Relaxed structures from a DFT study of an O vacancy near the interface of amorphous Al2O3 on amorphous InGaZn4O7

They can include metastable forms and reference structures, such as a clean host or a free molecule. Learned potentials proposed many of the starting structures, and made any amorphous part.

A periodic cell (Al52Ga11In11O154Zn44), relaxed in r2SCAN:
272
Lattice="11 0 0 0 11 0 0 0 25.5228" pbc="T T T"
Al 3.642 1.333 0.045
Zn 3.582 4.392 0.04
O 5.57 3.939 0.144
Zn 0.572 1.336 0.233
Al 10.666 4.577 0.327
O 8.564 7.614 0.255
Zn 2.269 6.959 0.373
Zn 5.105 8.632 0.402
In 7.375 5.665 0.532
Zn 10.534 7.89 0.459
Ga 6.684 0.412 0.555
O 7.035 9.633 0.656
O 3.214 8.835 0.787
Zn 8.608 2.312 1.436
O 2.985 5.578 1.439
O 5.968 7.114 1.389
O 3.957 1.886 1.699
O 10.421 1.571 1.84
O 7.737 4.018 2.043
O 6.875 1.361 2.127
O 10.809 4.518 2.122
O 0.897 7.612 2.102
In 7.762 8.222 2.227
In 5.684 3.177 2.302
Zn 4.436 6.498 2.411
Zn 1.346 5.693 2.577
Zn 2.413 8.932 2.63
Zn 10.715 10.9 2.793
O 9.564 9.323 2.968
O 1.675 10.696 3.028
Ga 3.042 0.981 3.059
Zn 0.287 2.817 3.183
O 4.865 4.865 3.35
In 8.912 4.993 3.577
Zn 10.658 7.81 3.627
O 3.815 7.917 3.628
O 6.973 9.556 3.639
Zn 6.321 0.602 3.844
O 2.143 2.467 3.788
O 4.403 10.99 3.799
O 5.475 2.497 4.411
O 1.946 5.502 4.447
Zn 5.277 8.976 4.462
Ga 8.648 10.019 4.596
O 10.157 3.451 4.684
In 3.399 3.868 4.701
O 10.284 0.191 4.777
Zn 5.748 5.778 4.849
O 1.001 8.443 4.923
O 9.966 6.402 4.96
Zn 2.649 7.311 5.102
Zn 1.04 10.398 5.24
O 7.667 0.442 5.345
O 7.584 5.07 5.297
O 6.346 7.425 5.594
Zn 4.345 0.61 5.669
In 0.352 4.872 5.738
Zn 9.434 1.608 5.891
Ga 8.129 6.924 5.933
O 8.936 8.699 5.855
O 4.653 4.688 6.104
O 2.489 0.323 6.157
In 6.472 3.275 6.177
O 5.037 9.805 6.213
O 1.839 3.629 6.643
In 10.774 8.022 6.66
O 3.299 7.749 6.853
Zn 6.652 10.82 6.912
Zn 1.541 1.695 7.017
O 5.435 1.492 7.059
O 8.216 2.491 7.129
Zn 5.381 8.194 7.272
O 0.583 6.208 7.42
O 0.83 9.586 7.45
Zn 2.901 9.655 7.36
O 10.726 1.526 7.574
O 8.759 6.917 7.744
Zn 4.699 5.143 7.988
O 6.265 4.058 8.212
Zn 2.369 6.822 8.23
O 6.756 9.616 8.417
Zn 9.712 2.902 8.522
Ga 1.99 3.869 8.51
Zn 4.252 1.215 8.573
O 5.613 6.777 8.551
Zn 0.074 10.898 8.637
Zn 6.999 2.355 8.771
O 2.579 2.152 8.883
Zn 7.313 5.646 8.852
Zn 10.255 5.75 8.939
O 3.871 10.331 8.925
O 3.13 5.15 9.132
In 8.355 8.532 9.176
O 8.806 4.494 9.337
O 0.411 4.041 9.402
O 9.541 10.168 9.674
O 5.705 1.408 9.936
O 2.364 7.75 9.857
O 8.572 2.061 10.055
Zn 5.698 10.247 10.069
O 10.437 7.172 10.247
O 1.177 0.002 10.259
O 7.538 7.091 10.434
Zn 5.533 7.296 10.406
In 2.852 9.632 10.678
Ga 8.574 0.392 10.805
In 2.161 1.726 10.976
Ga 8.432 3.696 11.092
Ga 1.08 7.284 11.054
Zn 3.472 5.131 11.216
O 4.769 8.86 11.249
O 6.612 3.925 11.338
O 7.208 10.34 11.312
Ga 5.423 2.493 11.382
Zn 0.417 4.417 11.363
Zn 10.798 10.01 11.405
O 3.72 3.209 11.522
Zn 8.989 6.958 11.74
O 3.493 0.333 11.808
O 9.615 4.952 11.833
O 4.942 6.153 11.947
O 1.705 5.787 12.04
O 1.197 8.833 12.04
O 9.776 0.441 12.181
O 0.73 2.682 12.155
O 9.406 8.66 12.646
Zn 6.476 5.317 12.765
O 8.454 2.656 12.869
Zn 4.733 7.858 12.978
Zn 7.744 9.588 13.008
O 5.644 1.63 13.116
Ga 10.185 2.001 13.125
Al 4.128 0.541 13.41
O 8.007 6.238 13.605
Zn 0.017 8.592 13.684
Zn 9.668 5.282 13.786
O 3.008 7.538 13.871
Zn 4.307 3.277 14.03
Al 2 6.079 14.011
Ga 7.114 2.431 14.102
Zn 1.575 2.688 14.136
O 6.344 8.325 14.095
O 2.716 4.434 14.216
O 0.214 6.674 14.217
O 3.201 1.671 14.287
O 6.181 4.079 14.321
O 4.229 9.988 14.325
O 0.206 1.247 14.405
O 10.518 3.725 14.387
O 7.211 10.64 14.593
O 1.239 9.625 14.833
Al 2.86 8.924 14.935
Al 7.574 7.315 14.964
Al 5.79 9.76 15.242
Al 0.365 10.998 15.547
O 7.795 1.891 15.753
O 9.048 7.819 15.843
Al 8.127 0.183 15.966
Al 5.888 4.776 16.044
O 4.34 5.697 15.996
O 1.816 6.014 15.978
Al 0.175 6.714 16.045
O 9.711 10.419 15.951
O 4.583 3.249 16.14
Al 10.749 3.764 16.107
Al 2.956 4.438 16.128
O 1.486 3.252 16.25
O 6.819 6.371 16.223
O 5.323 0.158 16.544
O 10.1 5.412 16.581
O 3.186 8.419 16.585
O 6.368 8.899 16.69
O 7.386 4.148 16.975
Al 9.728 8.965 16.97
O 0.901 0.525 17.057
Al 4.827 1.783 17.084
O 0.329 8.192 17.066
O 9.842 2.852 17.241
Al 3.499 6.494 17.393
Al 1.61 1.991 17.52
Al 7.949 2.523 17.52
Al 8.538 5.366 17.526
O 7.732 0.018 17.718
Al 6.416 7.454 17.785
Al 1.92 8.655 17.822
O 3.279 1.525 17.927
O 3.056 4.727 17.916
Al 6.075 10.244 17.967
O 6.152 2.323 18.194
O 5.015 6.555 18.424
O 7.773 6.592 18.562
O 2.41 7.196 18.62
O 9.471 9.428 18.673
O 2.209 10.032 18.844
O 1.084 2.929 18.92
O 8.77 1.897 19.102
Al 10.187 3.063 19.102
O 9.17 4.571 19.085
O 5.983 8.816 19.069
Al 8.929 0.135 19.245
Al 3.322 0.341 19.248
O 5.079 0.115 19.327
Al 2.497 4.176 19.466
Al 5.726 3.083 19.711
O 6.443 4.677 20.047
O 3.922 3.088 20.079
O 1.128 5.279 20.073
Al 8.18 5.614 20.141
Al 5.187 5.924 20.065
Al 9.992 8.506 20.074
O 0.719 8.4 20.158
O 10.674 0.237 20.272
Al 2.014 6.953 20.329
Al 1.184 10.131 20.429
O 9.317 6.996 20.467
O 3.565 5.571 20.624
Al 5.034 8.64 20.557
O 7.756 10.792 20.573
O 2.452 0.414 20.8
Al 6.099 0.328 20.861
O 10.52 3.006 20.95
O 3.304 8.334 20.973
O 5.879 2.048 21.138
O 5.859 7.154 21.174
Al 0.572 4.332 21.423
Al 10.742 1.406 21.684
O 9.517 9.174 21.669
O 5.306 9.964 21.671
Al 4.214 2.602 21.821
O 2.192 3.733 22.04
O 8.389 5.508 22.007
O 1.831 6.63 22.139
Al 9.033 7.262 22.2
Al 8.39 10.451 22.257
O 0.955 10.049 22.374
Al 3.283 5.326 22.493
Al 2.353 0.3 22.596
O 9.247 1.082 22.56
Al 2.97 8.062 22.747
O 3.963 1.13 22.79
O 4.692 4.054 22.771
O 1.072 1.601 22.947
O 6.839 0.3 23.012
O 10.8 4.785 22.967
O 7.647 7.885 23.048
O 4.207 6.821 23.143
Al 5.967 7.216 23.058
Al 8.967 4.531 23.314
O 10.441 7.469 23.281
O 7.554 3.328 23.376
Al 10.613 9.288 23.387
Al 5.085 10.541 23.405
O 3.266 9.829 23.498
Al 7.909 1.617 23.584
Al 0.828 6.341 23.663
Al 1.662 3.249 23.782
Al 6.024 4.16 23.919
O 8.951 9.893 23.937
O 2.29 5.076 24.082
O 6.508 5.825 24.101
O 5.771 8.845 24.111
O 1.946 7.85 24.234
Al 7.718 8.811 24.62
O 3.059 2.731 24.757
Al 2.126 9.558 25.018
O 5.074 0.375 25.119
O 0.421 3.158 25.123
O 9.058 4.693 25.095
O 0.301 9.516 25.1
O 8.025 1.431 25.307
O 0.35 6.137 25.43
O 2.185 0.315 25.505

A periodic cell (Al52Ga11In11O154Zn44), relaxed in r2SCAN:
272
Lattice="11 0 0 0 11 0 0 0 25.5228" pbc="T T T"
O 5.526 3.841 0.037
Zn 0.576 1.356 0.105
O 8.486 7.673 0.212
Al 10.682 4.59 0.341
Ga 6.654 0.591 0.415
Zn 2.234 7 0.41
Zn 5.08 8.688 0.355
In 7.359 5.817 0.465
O 7.061 9.823 0.5
Zn 10.531 7.987 0.585
O 3.236 8.909 0.756
O 3.166 5.646 1.359
O 6.021 7.361 1.498
Zn 8.749 2.098 1.574
O 3.912 1.948 1.653
O 10.595 1.346 1.787
O 6.804 1.44 2.023
In 7.763 8.593 2.014
O 0.086 4.394 2.064
In 5.647 3.291 2.187
O 7.216 4.81 2.244
O 1.176 7.513 2.178
O 9.825 8.891 2.435
Zn 4.574 6.454 2.466
Zn 1.544 5.559 2.551
Zn 2.584 8.898 2.625
Zn 10.781 10.622 2.602
O 1.815 10.648 3.046
Ga 3.087 1.053 3.054
Zn 0.261 2.726 3.14
O 4.644 4.735 3.44
Zn 10.825 7.627 3.603
In 8.415 3.779 3.723
O 3.96 7.926 3.671
O 7.198 9.673 3.654
O 4.553 0.354 3.898
Zn 6.486 0.793 3.9
O 2.127 2.431 3.869
O 6.503 2.76 4.266
O 1.883 5.556 4.517
Zn 5.557 8.79 4.462
O 10.274 10.958 4.565
Zn 5.845 5.519 4.793
Ga 8.668 10.028 4.812
O 10.267 3.163 4.882
In 3.197 3.922 4.861
O 9.973 6.452 4.979
O 1.036 8.433 4.952
Zn 1.121 10.385 4.999
Zn 2.708 7.346 5.097
O 7.696 4.931 5.414
O 6.441 7.245 5.402
O 7.77 0.471 5.513
In 0.227 4.844 5.709
Zn 4.253 0.308 5.779
Ga 8.207 6.764 5.867
Zn 9.476 1.579 5.975
O 8.895 8.655 5.96
O 4.697 4.517 6.139
O 5.29 9.698 6.134
O 2.388 0.127 6.239
In 6.508 3.192 6.345
O 1.806 3.585 6.638
In 10.777 7.944 6.616
O 3.301 7.748 6.884
O 5.353 1.431 6.977
Zn 1.553 1.639 7.014
Zn 6.688 10.851 7.024
O 8.228 2.394 7.317
Zn 5.339 8.17 7.277
O 0.571 6.121 7.421
Zn 2.67 9.546 7.546
O 10.737 1.412 7.574
O 8.74 6.813 7.735
O 0.735 9.318 7.754
Zn 4.701 5.112 7.996
Zn 2.323 6.785 8.231
O 6.245 4.019 8.329
Ga 1.984 3.833 8.5
O 5.624 6.757 8.511
O 6.773 9.628 8.503
Zn 4.263 1.181 8.571
Zn 9.768 2.832 8.6
Zn 0.026 10.829 8.682
O 2.579 2.112 8.859
Zn 7.067 2.368 8.938
Zn 7.333 5.619 8.861
Zn 10.247 5.703 8.935
O 3.862 10.289 8.901
O 3.115 5.121 9.114
In 8.396 8.481 9.101
O 0.409 3.961 9.412
O 8.809 4.455 9.385
O 9.498 10.133 9.75
O 5.694 1.39 9.943
O 2.427 7.699 9.88
Zn 5.732 10.24 10.132
O 8.647 2.038 10.159
O 10.453 7.134 10.234
O 1.182 10.981 10.273
O 7.546 7.093 10.412
Zn 5.544 7.288 10.378
In 2.866 9.612 10.693
Ga 8.575 0.365 10.895
In 2.159 1.712 10.966
Ga 1.093 7.265 11.039
Ga 8.455 3.692 11.15
Zn 3.472 5.127 11.204
O 4.785 8.845 11.245
Ga 5.407 2.48 11.395
O 6.623 3.889 11.368
Zn 0.421 4.403 11.375
Zn 10.805 9.985 11.417
O 3.708 3.201 11.49
O 7.147 10.447 11.453
Zn 8.995 6.952 11.72
O 3.511 0.33 11.8
O 9.632 4.964 11.857
O 4.953 6.144 11.922
O 1.709 5.773 12.041
O 1.209 8.808 12.034
O 0.731 2.665 12.155
O 9.802 0.398 12.254
O 9.41 8.638 12.646
Zn 6.474 5.313 12.765
O 8.477 2.656 12.906
Zn 4.748 7.842 12.97
Zn 7.763 9.569 13.046
O 5.633 1.649 13.136
Ga 10.201 1.988 13.142
Al 4.127 0.545 13.41
O 8.001 6.239 13.607
Zn 0.021 8.595 13.686
Zn 9.675 5.31 13.803
O 3.019 7.54 13.86
Al 2.011 6.081 14.006
Ga 7.116 2.438 14.112
Zn 1.581 2.716 14.134
Zn 4.317 3.27 14.052
O 6.339 8.325 14.099
O 2.736 4.442 14.217
O 0.231 6.687 14.224
O 3.192 1.672 14.281
O 6.189 4.088 14.329
O 4.232 9.994 14.316
O 0.216 1.287 14.449
O 10.553 3.761 14.383
O 7.214 10.641 14.608
O 1.246 9.644 14.817
Al 2.864 8.932 14.919
Al 7.571 7.319 14.963
Al 5.787 9.769 15.239
Al 0.378 0.011 15.554
O 7.798 1.9 15.759
O 9.037 7.842 15.831
O 9.721 10.434 15.945
Al 8.136 0.194 15.968
Al 5.897 4.787 16.045
O 4.353 5.709 15.994
O 1.835 6.024 15.979
Al 0.199 6.719 16.049
O 4.586 3.259 16.142
Al 10.761 3.786 16.103
Al 2.969 4.446 16.134
O 6.838 6.377 16.235
O 1.497 3.271 16.254
O 5.319 0.171 16.535
O 10.102 5.434 16.58
O 3.189 8.434 16.568
O 6.35 8.904 16.686
O 7.388 4.161 16.973
O 0.334 8.208 17.05
Al 9.731 8.976 16.956
O 0.905 0.535 17.069
Al 4.829 1.792 17.087
O 9.85 2.873 17.23
Al 3.501 6.511 17.382
Al 1.608 2.009 17.52
Al 7.957 2.543 17.515
Al 8.527 5.396 17.517
O 7.732 0.021 17.712
Al 6.418 7.473 17.789
Al 1.925 8.675 17.805
O 3.278 1.545 17.922
O 3.067 4.744 17.918
Al 6.074 10.254 17.952
O 6.157 2.336 18.191
O 5.013 6.58 18.418
O 7.774 6.618 18.571
O 2.413 7.218 18.604
O 9.474 9.437 18.656
O 2.214 10.046 18.83
O 1.083 2.952 18.917
O 8.78 1.91 19.083
Al 10.186 3.089 19.085
O 9.153 4.585 19.071
O 5.993 8.84 19.067
Al 8.94 0.148 19.226
Al 3.315 0.357 19.235
O 5.074 0.133 19.302
Al 2.489 4.204 19.469
Al 5.725 3.11 19.697
O 6.435 4.703 20.041
O 1.11 5.324 20.037
Al 9.992 8.504 20.049
O 3.923 3.112 20.071
Al 8.178 5.627 20.142
Al 5.173 5.945 20.055
O 0.719 8.422 20.134
O 10.679 0.263 20.25
Al 2.005 6.983 20.31
Al 1.181 10.148 20.414
O 9.353 6.981 20.458
Al 5.031 8.669 20.545
O 3.546 5.598 20.606
O 7.759 10.83 20.552
O 2.447 0.427 20.785
Al 6.102 0.355 20.809
O 10.507 3.056 20.93
O 3.304 8.365 20.954
O 5.888 2.069 21.121
O 5.844 7.177 21.158
Al 0.535 4.407 21.396
Al 10.748 1.451 21.641
O 9.5 9.185 21.625
O 5.331 10 21.65
Al 4.227 2.621 21.801
O 2.15 3.792 22.002
O 8.364 5.547 22.017
O 1.809 6.672 22.122
Al 9.032 7.297 22.178
Al 8.413 10.494 22.222
O 0.957 10.055 22.366
O 9.263 1.117 22.52
Al 3.249 5.357 22.47
Al 2.348 0.32 22.582
O 4.676 4.084 22.738
Al 2.953 8.088 22.728
O 3.961 1.153 22.755
O 1.069 1.624 22.897
O 10.777 4.848 22.949
O 6.868 0.333 23.044
Al 5.943 7.243 23.027
O 7.628 7.913 23.007
O 4.188 6.843 23.118
Al 8.971 4.585 23.335
O 10.427 7.505 23.272
O 7.571 3.368 23.351
Al 10.627 9.303 23.392
Al 5.075 10.589 23.365
O 3.275 9.843 23.458
Al 7.961 1.665 23.571
Al 1.609 3.291 23.727
Al 0.811 6.39 23.679
Al 6.024 4.17 23.877
O 8.978 9.925 23.893
O 2.242 5.114 24.061
O 6.449 5.857 24.096
O 5.76 8.87 24.082
O 1.949 7.875 24.233
Al 7.692 8.885 24.526
O 2.993 2.768 24.703
O 0.333 3.174 25.015
Al 2.136 9.583 24.988
O 5.039 0.44 25.056
O 9.046 4.762 25.125
O 0.309 9.54 25.108
O 8.123 1.52 25.298
O 2.195 0.342 25.404
Al 3.612 1.393 25.517
Zn 3.578 4.423 25.472
O 0.306 6.208 25.461

A periodic cell (Al52Ga11In11O154Zn44, charge +2), relaxed in HSE06:
272
Lattice="11 0 0 0 11 0 0 0 25.5228" pbc="T T T"
Al 3.627 1.347 0.035
Zn 3.593 4.421 0.023
Zn 0.545 1.311 0.143
O 5.646 4.001 0.165
Al 10.668 4.574 0.308
Zn 2.251 6.957 0.348
O 8.537 7.646 0.319
Zn 5.078 8.622 0.324
Zn 10.56 7.919 0.401
Ga 6.663 0.553 0.465
In 7.35 5.69 0.463
O 7.022 9.772 0.511
O 3.233 8.834 0.755
Zn 8.659 2.324 1.402
O 3.022 5.617 1.426
O 6.089 7.17 1.473
O 4.017 1.874 1.688
O 10.443 1.534 1.826
In 7.706 8.578 2.027
O 6.931 1.409 2.09
O 7.826 4.159 2.095
O 10.836 4.457 2.101
O 0.923 7.619 2.076
In 5.736 3.208 2.281
Zn 4.452 6.528 2.412
Zn 1.341 5.701 2.572
Zn 2.427 8.932 2.584
Zn 10.762 10.861 2.783
O 9.547 9.264 2.865
Ga 3.09 0.964 3.037
O 1.718 10.691 3.01
Zn 0.384 2.756 3.124
O 4.897 4.873 3.317
Zn 10.696 7.816 3.624
O 3.816 7.94 3.619
O 6.97 9.557 3.63
In 9.011 4.628 3.74
O 2.223 2.461 3.773
O 4.457 0.065 3.852
Zn 6.361 0.693 3.89
O 5.731 2.576 4.353
O 2.049 5.489 4.419
O 10.182 6.136 4.517
Zn 5.278 8.964 4.476
Ga 8.65 9.961 4.566
O 10.254 0.073 4.745
O 10.273 3.257 4.739
In 3.434 3.878 4.66
Zn 5.764 5.699 4.855
O 0.955 8.377 4.997
Zn 2.651 7.342 5.106
O 7.666 5.178 5.289
Zn 0.963 10.314 5.345
O 7.702 0.346 5.391
O 9.005 8.416 5.507
O 6.218 7.388 5.612
Zn 4.238 0.458 5.747
In 0.454 4.843 5.672
Zn 9.433 1.516 5.941
Ga 7.953 6.947 6.024
O 4.681 4.603 6.096
O 2.401 0.24 6.23
In 6.424 3.189 6.25
O 5.086 9.764 6.214
O 1.854 3.611 6.651
In 10.684 7.956 6.718
O 3.232 7.763 6.888
O 5.354 1.453 7.026
Zn 6.619 10.812 6.955
Zn 1.532 1.694 7.051
O 8.178 2.448 7.143
Zn 5.277 8.201 7.34
O 0.511 6.144 7.361
O 0.669 9.563 7.456
Zn 2.718 9.604 7.51
O 10.701 1.5 7.574
O 8.794 7.068 7.714
Zn 4.677 5.12 7.989
O 6.234 4.03 8.23
Zn 2.308 6.776 8.236
Zn 9.707 2.884 8.546
Ga 1.969 3.847 8.529
O 6.741 9.596 8.45
Zn 4.234 1.196 8.608
O 5.599 6.748 8.563
Zn 0.03 10.901 8.692
O 2.549 2.134 8.893
Zn 7.016 2.376 8.851
O 3.829 10.31 8.94
Zn 7.243 5.598 8.987
Zn 10.234 5.725 8.979
O 3.098 5.147 9.106
O 8.775 4.485 9.336
In 8.313 8.559 9.297
O 0.385 4.031 9.402
O 9.515 10.176 9.713
O 2.269 7.805 9.803
O 5.698 1.397 9.95
O 8.579 2.059 10.091
Zn 5.677 10.247 10.114
O 10.409 7.161 10.252
O 1.169 10.995 10.28
Zn 5.497 7.276 10.429
O 7.515 7.062 10.458
In 2.831 9.623 10.721
Ga 8.567 0.395 10.854
In 2.152 1.707 11.003
Ga 8.431 3.68 11.142
Ga 1.054 7.291 11.054
O 6.606 3.914 11.334
Zn 3.453 5.109 11.282
O 4.738 8.843 11.251
O 7.226 10.292 11.31
Ga 5.406 2.486 11.402
Zn 0.413 4.404 11.391
O 3.703 3.19 11.469
Zn 10.789 10.016 11.452
O 3.496 0.326 11.816
O 9.608 4.942 11.845
Zn 8.977 6.944 11.78
O 1.692 5.796 12.024
O 4.934 6.143 11.967
O 1.194 8.825 12.05
O 9.765 0.445 12.22
O 0.723 2.668 12.159
O 9.418 8.658 12.648
Zn 6.464 5.301 12.794
O 8.448 2.65 12.888
Zn 4.729 7.854 13.007
Zn 7.758 9.584 13.04
O 5.644 1.628 13.118
Ga 10.186 2.005 13.161
Al 4.129 0.538 13.42
O 8.002 6.238 13.616
Zn 0.022 8.579 13.713
Zn 9.667 5.28 13.815
O 2.999 7.544 13.885
Al 2.001 6.086 14.049
Ga 7.11 2.421 14.124
Zn 4.31 3.268 14.107
O 6.349 8.329 14.103
Zn 1.575 2.687 14.163
O 2.716 4.441 14.222
O 0.215 6.663 14.232
O 3.204 1.674 14.279
O 6.178 4.066 14.341
O 4.229 9.987 14.335
O 0.218 1.241 14.419
O 10.509 3.709 14.398
O 7.211 10.647 14.603
O 1.236 9.628 14.856
Al 7.569 7.316 14.981
Al 2.855 8.928 14.954
Al 5.793 9.765 15.248
Al 0.364 0.003 15.57
O 7.795 1.889 15.768
O 9.048 7.821 15.844
Al 8.123 0.182 15.982
O 4.338 5.696 16.003
O 1.812 6.018 15.988
O 9.708 10.421 15.96
Al 10.746 3.767 16.115
Al 2.949 4.451 16.145
Al 5.885 4.775 16.066
Al 0.171 6.711 16.061
O 4.585 3.251 16.17
O 6.817 6.369 16.233
O 1.485 3.265 16.258
O 5.328 0.164 16.547
O 10.089 5.411 16.575
O 3.182 8.412 16.596
O 6.372 8.899 16.689
O 7.38 4.148 16.986
Al 9.726 8.966 16.971
O 0.894 0.544 17.074
Al 4.834 1.782 17.111
O 0.322 8.187 17.076
O 9.84 2.866 17.252
Al 3.503 6.506 17.396
Al 1.607 2.005 17.529
Al 7.952 2.529 17.531
Al 8.534 5.363 17.531
O 7.73 0.018 17.729
Al 6.419 7.457 17.788
Al 1.913 8.648 17.827
O 3.275 1.534 17.934
O 3.058 4.741 17.923
Al 6.077 10.241 17.957
O 6.157 2.328 18.216
O 5.015 6.568 18.427
O 7.773 6.594 18.565
O 2.412 7.197 18.626
O 9.475 9.436 18.672
O 2.202 10.03 18.839
O 1.083 2.946 18.926
O 8.781 1.898 19.101
Al 10.186 3.072 19.101
O 9.166 4.576 19.091
O 5.986 8.826 19.067
Al 8.934 0.139 19.235
Al 3.31 0.337 19.232
O 5.067 0.113 19.305
Al 2.492 4.184 19.459
Al 5.725 3.104 19.719
O 3.923 3.115 20.087
O 6.438 4.696 20.064
O 1.139 5.285 20.081
Al 8.18 5.627 20.135
Al 5.183 5.941 20.063
Al 9.999 8.513 20.064
O 0.722 8.404 20.16
O 10.677 0.236 20.276
Al 2.02 6.957 20.328
Al 1.185 10.134 20.416
O 9.321 7.007 20.461
Al 5.028 8.662 20.544
O 3.569 5.591 20.64
O 7.758 10.81 20.569
Al 6.095 0.34 20.803
O 2.448 0.421 20.788
O 10.526 3.016 20.953
O 3.306 8.35 20.973
O 5.868 2.049 21.138
O 5.849 7.179 21.169
Al 0.578 4.338 21.419
Al 10.757 1.413 21.666
O 9.521 9.177 21.666
O 5.315 9.995 21.655
Al 4.205 2.615 21.814
O 8.393 5.533 22.006
O 2.193 3.743 22.053
O 1.827 6.643 22.139
Al 9.04 7.278 22.184
Al 8.406 10.478 22.234
O 0.967 10.054 22.367
O 9.26 1.097 22.544
Al 3.275 5.341 22.488
Al 2.352 0.307 22.575
Al 2.964 8.073 22.733
O 3.949 1.148 22.787
O 4.681 4.054 22.793
O 6.858 0.307 23.04
O 1.075 1.602 22.951
O 10.802 4.801 22.965
Al 5.954 7.234 23.019
O 7.651 7.88 23.041
O 4.199 6.836 23.15
O 7.564 3.364 23.348
Al 8.983 4.555 23.296
O 10.43 7.481 23.299
Al 10.622 9.298 23.354
Al 5.076 10.59 23.364
Al 7.92 1.653 23.531
O 3.273 9.841 23.488
Al 0.823 6.348 23.648
Al 1.662 3.261 23.776
Al 6.039 4.18 23.889
O 8.97 9.905 23.918
O 2.283 5.095 24.088
O 6.481 5.854 24.085
O 5.774 8.847 24.081
O 1.933 7.87 24.222
Al 7.698 8.857 24.538
O 3.045 2.761 24.787
Al 2.132 9.573 24.988
O 5.061 0.423 25.081
O 0.394 3.153 25.093
O 9.045 4.729 25.092
O 0.304 9.552 25.081
O 8.041 1.529 25.263
O 0.336 6.144 25.429
O 2.191 0.318 25.51
